Relaxed structures: Hg0.6875Cd0.3125Te/Zn0.375Cd0.4375Mg0.1875Te on CdTe(001)

Each layer is strained to the substrate's lattice, and an alloy is one quasirandom cell.

Bulk Zn0.375Cd0.4375Mg0.1875Te, strained in its (001) plane (7 Cd, 3 Mg, 16 Te and 6 Zn atoms), relaxed in r2SCAN+rVV10:
32
Lattice="9.232 0 0 0 9.232 0 0 0 12.2171" pbc="T T T"
Cd 4.646 0.009 0.719
Zn 9.197 0.009 0.724
Zn 4.653 4.597 0.684
Zn 9.196 4.598 0.694
Te 2.307 4.588 2.05
Te 6.924 4.586 2.12
Te 2.191 0.029 2.188
Te 7.038 0.032 2.254
Cd 2.257 6.875 3.734
Mg 2.256 2.361 3.762
Mg 6.972 2.359 3.786
Cd 6.963 6.877 3.759
Te 4.619 2.309 5.264
Te 4.612 6.922 5.314
Te 9.223 2.425 5.411
Te 9.224 6.804 5.443
Cd 4.666 0.012 6.921
Cd 9.192 0.002 6.925
Cd 4.67 4.603 6.931
Zn 9.199 4.605 6.946
Te 2.208 4.599 8.363
Te 2.315 0.035 8.481
Te 7.04 4.617 8.521
Te 6.926 9.227 8.629
Zn 6.96 2.338 9.98
Mg 2.266 2.359 9.988
Cd 2.27 6.894 9.995
Zn 6.96 6.89 10
Te 4.699 2.412 11.393
Te 4.717 6.816 11.44
Te 9.144 2.299 11.507
Te 9.129 6.926 11.549

A superlattice of the two layers (16 Cd, 18 Hg, 5 Mg, 48 Te and 9 Zn atoms), relaxed in r2SCAN:
96
Lattice="9.232 0 0 0 9.232 0 0 0 37.9508" pbc="T T T"
Hg 0.011 0.012 0.847
Cd 4.608 0.014 0.827
Hg 4.608 4.61 0.834
Hg 0.011 4.608 0.872
Te 2.317 0.007 2.482
Te 6.917 0.008 2.46
Te 2.319 4.612 2.496
Te 6.915 4.612 2.474
Hg 2.313 2.306 4.132
Hg 6.921 2.306 4.116
Hg 2.312 6.93 4.119
Hg 6.919 6.93 4.103
Te 9.228 6.928 5.745
Te 4.622 2.31 5.767
Te 9.228 2.309 5.755
Te 4.621 6.925 5.758
Hg 4.619 -0.001 7.399
Hg 9.231 0 7.39
Hg 0 4.621 7.389
Cd 4.621 4.619 7.393
Te 6.926 0.002 9.039
Te 2.314 4.623 9.028
Te 6.921 4.619 9.035
Te 2.308 9.229 9.03
Hg 2.314 2.309 10.667
Cd 6.922 2.312 10.666
Cd 2.313 6.924 10.669
Cd 6.92 6.925 10.668
Te 4.623 2.303 12.313
Te 9.23 2.301 12.294
Te 0 6.936 12.286
Te 4.616 6.935 12.305
Hg 4.618 4.62 13.95
Hg 9.23 4.621 13.914
Cd 4.615 -0.001 13.958
Hg 9.229 0.001 13.952
Te 2.29 4.624 15.559
Te 6.941 4.624 15.566
Te 2.307 9.225 15.592
Te 6.921 9.226 15.598
Hg 2.276 2.322 17.202
Hg 6.951 2.322 17.212
Hg 2.273 6.911 17.229
Hg 6.953 6.912 17.24
Te 4.609 2.397 18.811
Te 4.608 6.822 18.837
Te 0.001 2.296 18.889
Te 0.002 6.928 18.92
Cd 4.606 -0.001 20.337
Zn 9.229 0.006 20.313
Zn 4.612 4.599 20.28
Zn 9.23 4.599 20.275
Te 2.301 4.578 21.688
Te 6.924 4.583 21.662
Te 2.178 0.027 21.834
Te 7.042 0.025 21.808
Mg 6.961 2.352 23.341
Cd 6.966 6.87 23.328
Mg 2.258 2.351 23.382
Cd 2.252 6.868 23.356
Te 4.632 2.309 24.85
Te 4.626 6.92 24.905
Te 9.202 2.425 24.987
Te 9.207 6.803 25.042
Cd 4.674 0.013 26.511
Cd 9.185 0.009 26.515
Cd 4.674 4.601 26.521
Zn 9.195 4.597 26.531
Te 2.206 4.585 27.95
Te 2.315 0.031 28.067
Te 7.042 4.615 28.111
Te 6.927 0 28.228
Mg 2.271 2.348 29.577
Zn 6.963 2.345 29.577
Cd 2.266 6.885 29.579
Zn 6.964 6.887 29.588
Te 4.698 2.428 30.976
Te 4.72 6.805 31.022
Te 9.149 2.311 31.1
Te 9.128 6.923 31.146
Cd 4.654 0.012 32.486
Zn 9.192 0.017 32.524
Zn 4.657 4.6 32.506
Zn 9.193 4.601 32.524
Te 2.312 4.585 33.866
Te 2.21 0.035 33.95
Te 7.021 0.041 34.048
Te 6.92 4.579 33.964
Mg 2.293 2.337 35.54
Cd 2.292 6.896 35.507
Mg 6.935 2.336 35.617
Cd 6.936 6.897 35.573
Te 0.021 2.324 37.142
Te 4.594 2.304 37.11
Te 0.018 6.913 37.184
Te 4.595 6.931 37.151
